Relaxed structures from a DFT study of the Al vacancy at the threading edge (a-type) dislocation in AlN (P63mc)

They can include metastable forms and reference structures, such as a clean host or a free molecule. Learned potentials proposed many of the starting structures, and made any amorphous part.

The defect in the dipole's cell (Al339N340, charge -2, net moment 1 μB), relaxed in r2SCAN:
679
Lattice="26.4386 0 -0.0002 1.6211 26.9622 -0.0001 0 0 9.9566" pbc="T T T"
Al 20.309 21.951 0.008
N 9.007 9.064 1.829
N 22.293 16.305 1.822
N 25.107 16.373 1.831
N 21.15 19.21 1.808
N 26.298 19.265 1.807
N 18.872 0.237 1.896
N 22.145 0.176 1.896
N 25.429 0.23 1.898
N 2.315 0.379 1.899
N 15.564 0.398 1.897
N 5.651 0.559 1.9
N 12.249 0.577 1.899
N 8.954 0.653 1.901
N 20.539 2.844 1.896
N 23.776 2.831 1.896
N 0.602 2.906 1.898
N 17.288 2.938 1.898
N 3.915 3.064 1.901
N 13.989 3.107 1.9
N 7.28 3.28 1.903
N 10.636 3.308 1.904
N 18.988 5.545 1.896
N 22.172 5.486 1.894
N 25.361 5.506 1.895
N 2.142 5.614 1.901
N 15.78 5.678 1.902
N 5.43 5.824 1.908
N 12.496 5.895 1.911
N 8.993 6.249 1.935
N 20.663 8.204 1.886
N 23.729 8.172 1.886
N 26.787 8.245 1.886
N 17.626 8.328 1.888
N 3.354 8.424 1.885
N 14.646 8.517 1.885
N 6.238 8.713 1.864
N 11.786 8.793 1.862
N 22.214 10.883 1.876
N 25.202 10.906 1.876
N 19.243 11.003 1.879
N 1.715 11.079 1.879
N 16.308 11.201 1.883
N 4.618 11.34 1.877
N 13.404 11.425 1.877
N 7.508 11.612 1.865
N 10.502 11.641 1.864
N 23.705 13.567 1.863
N 20.775 13.664 1.864
N 26.622 13.728 1.866
N 17.865 13.892 1.878
N 3.086 13.994 1.878
N 14.945 14.094 1.879
N 6.01 14.225 1.876
N 9.006 14.317 1.875
N 12.007 14.27 1.876
N 1.544 16.646 1.876
N 19.428 16.573 1.875
N 16.499 16.772 1.877
N 4.484 16.863 1.878
N 13.534 16.923 1.88
N 7.487 16.979 1.88
N 10.519 16.997 1.88
N 18.177 19.432 1.864
N 2.835 19.488 1.87
N 5.89 19.614 1.881
N 15.153 19.567 1.878
N 8.984 19.671 1.884
N 12.08 19.654 1.883
N 23.803 21.811 1.851
N 20.22 21.954 1.882
N 27.221 21.963 1.906
N 16.963 22.141 1.885
N 4.106 22.171 1.891
N 7.346 22.286 1.891
N 10.552 22.32 1.89
N 13.749 22.269 1.888
N 22.1 24.489 1.896
N 25.422 24.504 1.9
N 2.331 24.663 1.898
N 18.759 24.664 1.894
N 5.658 24.84 1.895
N 15.457 24.837 1.892
N 8.938 24.946 1.895
N 12.191 24.945 1.895
Al 19.6 18.393 2.44
Al 1.404 18.453 2.45
Al 18.573 21.203 2.446
Al 23.759 23.592 2.447
Al 18.898 2.034 2.474
Al 22.153 1.973 2.475
Al 25.417 2.025 2.476
Al 2.282 2.171 2.478
Al 15.61 2.191 2.476
Al 5.624 2.36 2.478
Al 12.285 2.383 2.476
Al 8.961 2.468 2.477
Al 20.567 4.637 2.479
Al 23.768 4.624 2.479
Al 0.551 4.698 2.481
Al 17.358 4.732 2.48
Al 3.819 4.852 2.484
Al 14.1 4.898 2.482
Al 7.164 5.065 2.509
Al 10.736 5.108 2.498
Al 19.106 7.342 2.483
Al 22.188 7.281 2.482
Al 25.281 7.301 2.483
Al 1.915 7.406 2.486
Al 16.062 7.473 2.486
Al 4.922 7.594 2.489
Al 13.085 7.661 2.488
Al 7.77 7.907 2.493
Al 10.282 7.961 2.501
Al 20.698 9.999 2.481
Al 23.715 9.965 2.481
Al 26.726 10.041 2.482
Al 17.717 10.131 2.482
Al 3.248 10.226 2.482
Al 14.779 10.322 2.482
Al 6.151 10.498 2.479
Al 11.882 10.567 2.48
Al 9.012 10.766 2.479
Al 22.217 12.668 2.476
Al 25.204 12.692 2.476
Al 19.263 12.802 2.476
Al 1.705 12.88 2.476
Al 16.346 13.01 2.478
Al 4.612 13.137 2.479
Al 13.426 13.217 2.48
Al 7.527 13.369 2.482
Al 10.497 13.395 2.483
Al 23.717 15.34 2.457
Al 20.793 15.452 2.464
Al 26.616 15.522 2.465
Al 17.909 15.702 2.476
Al 3.07 15.796 2.478
Al 14.978 15.894 2.477
Al 6.009 16.005 2.48
Al 12.011 16.048 2.48
Al 9.006 16.091 2.481
Al 22.345 18.025 2.514
Al 25.063 18.119 2.506
Al 16.633 18.574 2.467
Al 4.388 18.653 2.473
Al 13.599 18.713 2.473
Al 7.447 18.763 2.476
Al 10.529 18.782 2.476
Al 22.275 20.667 2.516
Al 25.476 20.874 2.473
Al 2.493 21.25 2.459
Al 5.751 21.395 2.469
Al 12.14 21.441 2.471
Al 15.33 21.351 2.464
Al 8.956 21.457 2.472
Al 20.395 23.699 2.452
Al 27.12 23.742 2.463
Al 17.077 23.925 2.461
Al 4.026 23.952 2.469
Al 7.316 24.074 2.472
Al 10.564 24.11 2.472
Al 13.805 24.059 2.469
Al 22.119 26.293 2.467
Al 25.411 26.304 2.469
Al 18.812 26.447 2.47
Al 2.295 26.452 2.473
Al 5.632 26.631 2.473
Al 15.499 26.631 2.471
Al 8.938 26.744 2.473
Al 12.21 26.745 2.472
N 23.681 19.299 2.746
N 7.737 7.825 4.349
N 9.017 10.734 4.337
N 23.72 15.271 4.33
N 20.739 15.362 4.339
N 26.683 15.425 4.343
N 22.173 17.854 4.35
N 25.248 17.914 4.345
N 1.471 18.434 4.345
N 19.528 18.356 4.336
N 22.155 2.001 4.386
N 18.896 2.06 4.386
N 25.421 2.054 4.386
N 2.289 2.204 4.388
N 15.606 2.219 4.388
N 5.633 2.392 4.393
N 12.28 2.411 4.393
N 8.962 2.493 4.393
N 23.769 4.64 4.383
N 0.55 4.716 4.385
N 17.36 4.747 4.385
N 20.568 4.651 4.383
N 3.82 4.875 4.39
N 14.104 4.916 4.391
N 7.192 5.105 4.397
N 10.728 5.134 4.398
N 19.11 7.335 4.375
N 22.187 7.278 4.375
N 25.278 7.298 4.375
N 1.906 7.397 4.374
N 16.076 7.458 4.375
N 4.897 7.569 4.369
N 13.118 7.631 4.369
N 10.31 7.859 4.351
N 23.717 9.947 4.368
N 20.691 9.978 4.369
N 26.736 10.018 4.369
N 17.706 10.103 4.371
N 3.263 10.196 4.37
N 14.773 10.296 4.372
N 6.16 10.468 4.362
N 11.879 10.534 4.361
N 22.209 12.631 4.359
N 25.22 12.653 4.359
N 1.743 12.83 4.363
N 19.233 12.755 4.362
N 16.327 12.98 4.37
N 4.636 13.11 4.367
N 13.412 13.191 4.368
N 7.541 13.346 4.359
N 10.492 13.373 4.359
N 17.884 15.669 4.365
N 3.099 15.769 4.366
N 14.96 15.87 4.369
N 6.028 15.988 4.367
N 12.002 16.032 4.368
N 9.01 16.078 4.367
N 4.417 18.644 4.37
N 16.601 18.555 4.366
N 13.586 18.705 4.372
N 7.457 18.761 4.373
N 10.527 18.779 4.374
N 21.921 20.92 4.44
N 25.621 20.982 4.424
N 18.551 21.204 4.382
N 2.522 21.269 4.385
N 5.761 21.411 4.382
N 15.324 21.361 4.379
N 8.958 21.47 4.38
N 12.138 21.451 4.38
N 23.765 23.607 4.387
N 20.396 23.77 4.376
N 27.137 23.803 4.382
N 4.038 23.99 4.383
N 17.067 23.957 4.378
N 7.322 24.101 4.383
N 10.564 24.132 4.383
N 13.8 24.082 4.381
N 22.122 26.329 4.385
N 25.415 26.338 4.387
N 2.306 26.495 4.387
N 18.806 26.483 4.385
N 5.641 26.668 4.388
N 15.491 26.662 4.386
N 8.942 26.772 4.388
N 12.207 26.771 4.387
Al 23.692 18.808 4.678
Al 5.42 5.831 4.946
Al 12.516 5.898 4.942
Al 9.003 6.306 4.868
Al 9.011 9.005 4.949
Al 1.54 16.635 4.949
Al 19.435 16.559 4.945
Al 20.308 21.951 4.93
Al 18.874 0.248 4.959
Al 22.145 0.189 4.96
Al 25.428 0.248 4.961
Al 2.315 0.405 4.963
Al 15.569 0.413 4.96
Al 5.652 0.582 4.962
Al 12.252 0.594 4.96
Al 8.956 0.67 4.96
Al 23.776 2.846 4.964
Al 0.6 2.926 4.963
Al 20.54 2.855 4.963
Al 17.291 2.952 4.962
Al 3.914 3.088 4.962
Al 13.994 3.123 4.96
Al 7.281 3.308 4.955
Al 10.638 3.328 4.955
Al 22.172 5.493 4.965
Al 25.356 5.516 4.965
Al 2.132 5.624 4.961
Al 18.995 5.551 4.964
Al 15.795 5.683 4.959
Al 20.664 8.2 4.968
Al 23.727 8.171 4.969
Al 26.784 8.241 4.969
Al 17.63 8.317 4.968
Al 3.349 8.41 4.97
Al 14.656 8.499 4.969
Al 6.241 8.682 4.961
Al 11.783 8.753 4.962
Al 22.212 10.871 4.969
Al 25.208 10.893 4.97
Al 19.234 10.983 4.969
Al 1.729 11.056 4.969
Al 16.303 11.183 4.968
Al 4.63 11.321 4.967
Al 13.397 11.403 4.969
Al 7.521 11.586 4.967
Al 10.495 11.614 4.968
Al 23.709 13.541 4.964
Al 20.753 13.625 4.968
Al 26.653 13.683 4.968
Al 17.858 13.874 4.962
Al 3.099 13.977 4.964
Al 14.937 14.077 4.968
Al 6.023 14.208 4.969
Al 9.008 14.304 4.969
Al 11.999 14.253 4.97
Al 22.255 16.186 4.984
Al 25.157 16.24 4.982
Al 16.5 16.758 4.965
Al 4.488 16.853 4.968
Al 13.532 16.913 4.969
Al 7.489 16.973 4.97
Al 10.518 16.992 4.97
Al 21.101 19.168 5.005
Al 26.321 19.225 5.003
Al 18.179 19.418 4.964
Al 2.837 19.482 4.971
Al 5.889 19.616 4.97
Al 15.157 19.564 4.966
Al 8.984 19.675 4.969
Al 12.083 19.655 4.968
Al 23.773 21.772 5.034
Al 27.222 21.995 4.954
Al 4.098 22.191 4.964
Al 16.991 22.153 4.957
Al 7.343 22.302 4.965
Al 10.554 22.332 4.965
Al 13.759 22.28 4.963
Al 22.104 24.494 4.951
Al 25.419 24.508 4.956
Al 2.326 24.687 4.96
Al 18.776 24.666 4.954
Al 5.655 24.863 4.963
Al 15.466 24.851 4.959
Al 8.939 24.964 4.963
Al 12.195 24.96 4.962
N 23.686 19.021 6.511
N 6.239 8.712 6.843
N 11.786 8.792 6.84
N 9.007 9.063 6.807
N 7.508 11.612 6.843
N 10.502 11.641 6.843
N 23.705 13.559 6.836
N 20.766 13.654 6.849
N 22.273 16.257 6.825
N 25.13 16.309 6.828
N 1.55 16.644 6.844
N 19.418 16.565 6.841
N 20.282 21.951 6.846
N 18.872 0.236 6.874
N 22.146 0.177 6.874
N 25.431 0.232 6.876
N 2.317 0.381 6.876
N 15.566 0.395 6.875
N 5.651 0.559 6.878
N 12.249 0.576 6.877
N 8.955 0.653 6.879
N 20.539 2.843 6.874
N 23.777 2.832 6.874
N 0.603 2.907 6.877
N 17.287 2.938 6.876
N 3.916 3.064 6.879
N 13.99 3.105 6.879
N 7.28 3.28 6.881
N 10.636 3.308 6.882
N 18.988 5.545 6.874
N 22.171 5.485 6.872
N 25.361 5.506 6.874
N 2.143 5.613 6.879
N 15.78 5.677 6.88
N 5.431 5.823 6.887
N 12.496 5.894 6.889
N 8.993 6.248 6.913
N 20.663 8.203 6.865
N 23.728 8.171 6.864
N 26.788 8.244 6.865
N 17.625 8.326 6.866
N 3.355 8.422 6.863
N 14.646 8.516 6.863
N 22.213 10.88 6.854
N 25.203 10.902 6.854
N 19.241 10.998 6.859
N 1.718 11.074 6.858
N 16.307 11.199 6.861
N 4.619 11.339 6.856
N 13.404 11.425 6.855
N 26.633 13.715 6.851
N 17.861 13.887 6.856
N 3.089 13.991 6.855
N 14.943 14.093 6.858
N 6.012 14.224 6.854
N 9.006 14.317 6.853
N 12.006 14.269 6.855
N 16.493 16.77 6.856
N 4.489 16.863 6.856
N 13.532 16.924 6.858
N 7.489 16.979 6.859
N 10.519 16.998 6.859
N 21.038 19.24 6.861
N 26.371 19.295 6.863
N 18.156 19.42 6.855
N 2.851 19.483 6.861
N 5.896 19.614 6.863
N 15.145 19.567 6.859
N 8.985 19.672 6.864
N 12.079 19.654 6.863
N 23.784 21.818 6.919
N 27.245 21.995 6.862
N 16.975 22.141 6.862
N 4.11 22.174 6.869
N 7.347 22.287 6.869
N 10.553 22.32 6.869
N 13.752 22.269 6.867
N 22.102 24.495 6.87
N 25.428 24.508 6.875
N 2.336 24.67 6.874
N 18.765 24.653 6.868
N 5.659 24.841 6.874
N 15.459 24.835 6.871
N 8.938 24.946 6.874
N 12.192 24.945 6.873
Al 22.39 18.07 7.34
Al 17.903 15.697 7.449
Al 25.014 18.129 7.356
Al 21.922 20.893 7.389
Al 25.61 20.976 7.41
Al 2.504 21.249 7.439
Al 18.575 21.188 7.424
Al 5.754 21.395 7.449
Al 12.141 21.441 7.45
Al 15.334 21.351 7.443
Al 20.399 23.723 7.439
Al 27.132 23.765 7.448
Al 17.078 23.923 7.444
Al 4.028 23.954 7.449
Al 13.806 24.058 7.448
Al 22.12 26.299 7.447
Al 25.414 26.309 7.449
Al 18.813 26.444 7.448
Al 15.499 26.63 7.45
Al 18.898 2.034 7.453
Al 22.153 1.975 7.454
Al 25.418 2.027 7.455
Al 2.283 2.172 7.456
Al 15.611 2.189 7.454
Al 5.624 2.36 7.457
Al 12.286 2.382 7.455
Al 8.962 2.468 7.455
Al 20.567 4.637 7.458
Al 23.768 4.625 7.458
Al 0.551 4.699 7.459
Al 17.358 4.732 7.458
Al 3.82 4.852 7.462
Al 14.1 4.897 7.461
Al 7.165 5.065 7.487
Al 10.736 5.107 7.476
Al 19.106 7.341 7.462
Al 22.187 7.28 7.461
Al 25.281 7.301 7.462
Al 1.915 7.405 7.465
Al 16.061 7.472 7.465
Al 4.923 7.594 7.468
Al 13.085 7.66 7.467
Al 7.77 7.906 7.472
Al 10.282 7.96 7.48
Al 20.697 9.998 7.46
Al 23.715 9.964 7.459
Al 26.727 10.039 7.461
Al 17.715 10.128 7.462
Al 3.251 10.223 7.461
Al 14.778 10.321 7.46
Al 6.152 10.498 7.457
Al 11.882 10.567 7.459
Al 9.013 10.765 7.457
Al 22.217 12.666 7.454
Al 25.204 12.689 7.455
Al 19.257 12.796 7.458
Al 1.712 12.872 7.458
Al 16.343 13.008 7.456
Al 4.614 13.136 7.457
Al 13.425 13.216 7.458
Al 7.528 13.368 7.461
Al 10.497 13.395 7.461
Al 23.714 15.329 7.457
Al 20.78 15.445 7.458
Al 26.632 15.51 7.46
Al 3.073 15.794 7.451
Al 14.974 15.892 7.456
Al 6.012 16.004 7.459
Al 12.01 16.048 7.459
Al 9.007 16.091 7.46
Al 1.426 18.436 7.47
Al 19.562 18.361 7.472
Al 16.618 18.569 7.453
Al 4.398 18.651 7.457
Al 13.595 18.712 7.454
Al 7.451 18.763 7.457
Al 10.529 18.782 7.456
Al 8.957 21.458 7.451
Al 23.763 23.62 7.452
Al 7.316 24.075 7.451
Al 10.565 24.111 7.451
Al 2.299 26.458 7.452
Al 5.633 26.632 7.452
Al 8.938 26.745 7.452
Al 12.211 26.745 7.451
N 22.455 17.96 9.193
N 24.97 18.019 9.207
N 4.896 7.571 9.348
N 13.118 7.631 9.348
N 7.737 7.826 9.328
N 10.31 7.86 9.329
N 23.716 9.949 9.347
N 20.692 9.981 9.348
N 26.735 10.021 9.348
N 3.259 10.203 9.349
N 6.159 10.469 9.341
N 11.879 10.535 9.339
N 9.016 10.735 9.316
N 22.211 12.635 9.337
N 25.217 12.658 9.338
N 1.729 12.849 9.346
N 19.247 12.773 9.344
N 16.332 12.983 9.349
N 4.631 13.113 9.346
N 13.414 13.193 9.347
N 7.539 13.347 9.338
N 10.492 13.374 9.338
N 23.721 15.263 9.321
N 20.778 15.413 9.335
N 26.642 15.477 9.34
N 17.903 15.675 9.343
N 3.081 15.775 9.343
N 14.969 15.872 9.349
N 6.02 15.99 9.346
N 12.005 16.034 9.347
N 9.008 16.08 9.346
N 21.913 20.991 9.337
N 25.608 21.038 9.343
N 18.563 21.204 9.342
N 22.155 2.002 9.364
N 18.895 2.061 9.364
N 25.422 2.055 9.365
N 2.289 2.204 9.367
N 15.606 2.219 9.366
N 5.633 2.392 9.371
N 12.28 2.41 9.371
N 8.962 2.493 9.372
N 23.769 4.641 9.361
N 0.551 4.717 9.363
N 17.36 4.747 9.364
N 20.568 4.652 9.361
N 3.82 4.875 9.368
N 14.104 4.917 9.369
N 7.192 5.106 9.375
N 10.728 5.134 9.376
N 19.11 7.337 9.354
N 22.187 7.279 9.354
N 25.278 7.3 9.354
N 1.905 7.399 9.353
N 16.077 7.46 9.353
N 17.71 10.11 9.35
N 14.775 10.297 9.35
N 19.656 18.349 9.352
N 1.358 18.426 9.351
N 4.378 18.643 9.353
N 16.646 18.555 9.35
N 13.6 18.705 9.353
N 7.446 18.761 9.354
N 10.528 18.779 9.353
N 2.505 21.268 9.36
N 5.754 21.409 9.36
N 15.33 21.359 9.355
N 8.956 21.469 9.359
N 12.139 21.45 9.358
N 23.762 23.641 9.367
N 20.393 23.774 9.356
N 27.137 23.804 9.367
N 4.036 23.986 9.363
N 17.069 23.953 9.358
N 7.321 24.099 9.362
N 10.564 24.131 9.361
N 13.801 24.08 9.36
N 22.119 26.334 9.364
N 25.417 26.342 9.366
N 2.306 26.494 9.366
N 18.805 26.483 9.362
N 5.641 26.666 9.366
N 15.491 26.661 9.364
N 8.942 26.771 9.366
N 12.208 26.77 9.365
Al 9.003 6.306 9.847
Al 18.872 0.249 9.938
Al 22.145 0.189 9.939
Al 25.428 0.248 9.94
Al 2.314 0.404 9.942
Al 15.569 0.413 9.939
Al 5.651 0.581 9.94
Al 12.252 0.594 9.939
Al 8.956 0.669 9.939
Al 23.776 2.846 9.942
Al 0.601 2.927 9.942
Al 20.539 2.856 9.941
Al 17.29 2.952 9.94
Al 3.914 3.088 9.94
Al 13.994 3.124 9.939
Al 7.281 3.308 9.934
Al 10.638 3.328 9.933
Al 22.172 5.494 9.943
Al 25.356 5.517 9.943
Al 2.132 5.625 9.94
Al 18.995 5.552 9.942
Al 15.795 5.684 9.938
Al 5.42 5.832 9.924
Al 12.516 5.899 9.92
Al 20.664 8.202 9.946
Al 23.727 8.173 9.947
Al 26.784 8.243 9.948
Al 17.632 8.32 9.947
Al 3.347 8.414 9.948
Al 14.656 8.5 9.947
Al 6.241 8.683 9.94
Al 11.783 8.754 9.94
Al 9.01 9.006 9.927
Al 22.212 10.876 9.947
Al 25.208 10.898 9.947
Al 19.239 10.993 9.946
Al 1.723 11.068 9.947
Al 16.304 11.185 9.947
Al 4.628 11.324 9.946
Al 13.397 11.404 9.947
Al 7.52 11.586 9.945
Al 10.495 11.615 9.946
Al 23.708 13.547 9.946
Al 20.772 13.655 9.941
Al 26.632 13.715 9.942
Al 17.863 13.88 9.943
Al 3.094 13.982 9.944
Al 14.939 14.078 9.947
Al 6.02 14.209 9.947
Al 9.007 14.305 9.948
Al 12 14.254 9.949
Al 22.314 16.294 9.905
Al 25.092 16.348 9.909
Al 1.524 16.639 9.944
Al 19.452 16.564 9.943
Al 16.513 16.758 9.944
Al 4.476 16.852 9.948
Al 13.538 16.913 9.948
Al 7.484 16.973 9.949
Al 10.519 16.991 9.949
Al 21.349 19.215 9.905
Al 26.105 19.255 9.9
Al 18.255 19.415 9.937
Al 2.769 19.476 9.944
Al 5.867 19.613 9.947
Al 15.182 19.561 9.944
Al 8.979 19.674 9.947
Al 12.089 19.654 9.946
Al 23.759 21.756 9.892
Al 17 22.145 9.935
Al 4.088 22.184 9.942
Al 7.339 22.299 9.943
Al 10.554 22.33 9.943
Al 13.763 22.276 9.94
Al 22.101 24.497 9.935
Al 25.416 24.51 9.939
Al 2.324 24.685 9.942
Al 18.777 24.666 9.94
Al 15.467 24.849 9.938
Al 5.653 24.86 9.942
Al 8.938 24.962 9.941
Al 12.196 24.959 9.94
Al 27.2 21.987 9.955
